Relaxed crystal structures

B5CN4 (I-4m2), relaxed in r2SCAN:
{"group": "I-4m2", "cell": {"a": 2.539, "c": 18.744}, "sites": [["C", "2a", 0, 0, 0], ["B", "4f", 0, 0.5, 0.0569], ["N", "4e", 0, 0, 0.3951], ["B", "4f", 0, 0.5, 0.6535], ["N", "4e", 0, 0, 0.2017], ["B", "2c", 0, 0.5, 0.25]]}

B5CN4 (Immm), relaxed in r2SCAN:
{"group": "Immm", "cell": {"a": 2.518, "b": 22.132, "c": 6.894}, "sites": [["C", "4g", 0, 0.0304, 0], ["B", "4h", 0, 0.4302, 0.5], ["N", "4h", 0, 0.3655, 0.5], ["B", "4g", 0, 0.1672, 0], ["N", "4g", 0, 0.2323, 0], ["B", "4h", 0, 0.2351, 0.5], ["N", "4h", 0, 0.1699, 0.5], ["B", "4g", 0, 0.3627, 0], ["N", "4g", 0, 0.428, 0], ["B", "4h", 0, 0.0387, 0.5]]}

Li5BN4 (P4/mmm), relaxed in r2SCAN:
{"group": "P4/mmm", "cell": {"a": 3.689, "c": 7.684}, "sites": [["B", "1c", 0.5, 0.5, 0], ["N", "2h", 0.5, 0.5, 0.1742], ["Li", "1d", 0.5, 0.5, 0.5], ["N", "2g", 0, 0, 0.4155], ["Li", "4i", 0, 0.5, 0.2467]]}

Li5CoN4 (P4/m), relaxed in r2SCAN:
{"group": "P4/m", "cell": {"a": 4.889, "c": 3.224}, "sites": [["Co", "1a", 0, 0, 0], ["Li", "1c", 0.5, 0.5, 0], ["N", "4j", 0.3928, 0.0971, 0], ["Li", "4k", 0.6738, 0.1699, 0.5]]}

Li5RhN4 (P4/m), relaxed in r2SCAN:
{"group": "P4/m", "cell": {"a": 5.118, "c": 3.156}, "sites": [["Rh", "1a", 0, 0, 0], ["Li", "1c", 0.5, 0.5, 0], ["N", "4j", 0.4076, 0.0981, 0], ["Li", "4k", 0.6717, 0.1713, 0.5]]}

Li5MgN4 (P4/m), relaxed in r2SCAN:
{"group": "P4/m", "cell": {"a": 5.196, "c": 3.217}, "sites": [["Mg", "1a", 0, 0, 0], ["Li", "1c", 0.5, 0.5, 0], ["N", "4j", 0.4022, 0.0971, 0], ["Li", "4k", 0.6441, 0.1675, 0.5]]}

Li5ZnN4 (P4/m), relaxed in r2SCAN:
{"group": "P4/m", "cell": {"a": 5.094, "c": 3.227}, "sites": [["Zn", "1a", 0, 0, 0], ["Li", "1c", 0.5, 0.5, 0], ["N", "4j", 0.4062, 0.1016, 0], ["Li", "4k", 0.6606, 0.1656, 0.5]]}

B5CN4 (C2/m), relaxed in r2SCAN:
{"group": "C2/m", "cell": {"a": 6.778, "b": 2.492, "c": 22.176, "beta": 99.94}, "sites": [["B", "4i", 0.2589, 0, 0.0254], ["N", "4i", 0.283, 0, 0.0903], ["B", "4i", 0.7913, 0, 0.1238], ["N", "4i", 0.805, 0, 0.1892], ["B", "4i", 0.3071, 0, 0.2222], ["N", "4i", 0.3087, 0, 0.2871], ["B", "4i", 0.8049, 0, 0.3197], ["N", "4i", 0.7945, 0, 0.3841], ["B", "4i", 0.2844, 0, 0.4165], ["C", "4i", 0.2578, 0, 0.4848]]}

V5CN4 (P-6m2), relaxed in PBEsol:
{"group": "P-6m2", "cell": {"a": 2.727, "c": 13.132}, "sites": [["C", "1c", "1/3", "2/3", 0], ["V", "2g", 0, 0, 0.1003], ["N", "2h", "1/3", "2/3", 0.2027], ["V", "2g", 0, 0, 0.3005], ["N", "2h", "1/3", "2/3", 0.4006], ["V", "1b", 0, 0, 0.5]]}

B5CN4 (I-4), relaxed in PBEsol:
{"group": "I-4", "cell": {"a": 5.75, "c": 3.649}, "sites": [["C", "2a", 0, 0, 0], ["N", "8g", 0.1982, 0.4001, 0.0007], ["B", "2c", 0, 0.5, 0.25], ["B", "8g", 0.2009, 0.8988, 0.2539]]}

B5CN4 (I-4), relaxed in r2SCAN:
{"group": "I-4", "cell": {"a": 5.76, "c": 3.655}, "sites": [["C", "2a", 0, 0, 0], ["N", "8g", 0.1982, 0.4002, 0.0009], ["B", "2c", 0, 0.5, 0.25], ["B", "8g", 0.2006, 0.8989, 0.2535]]}
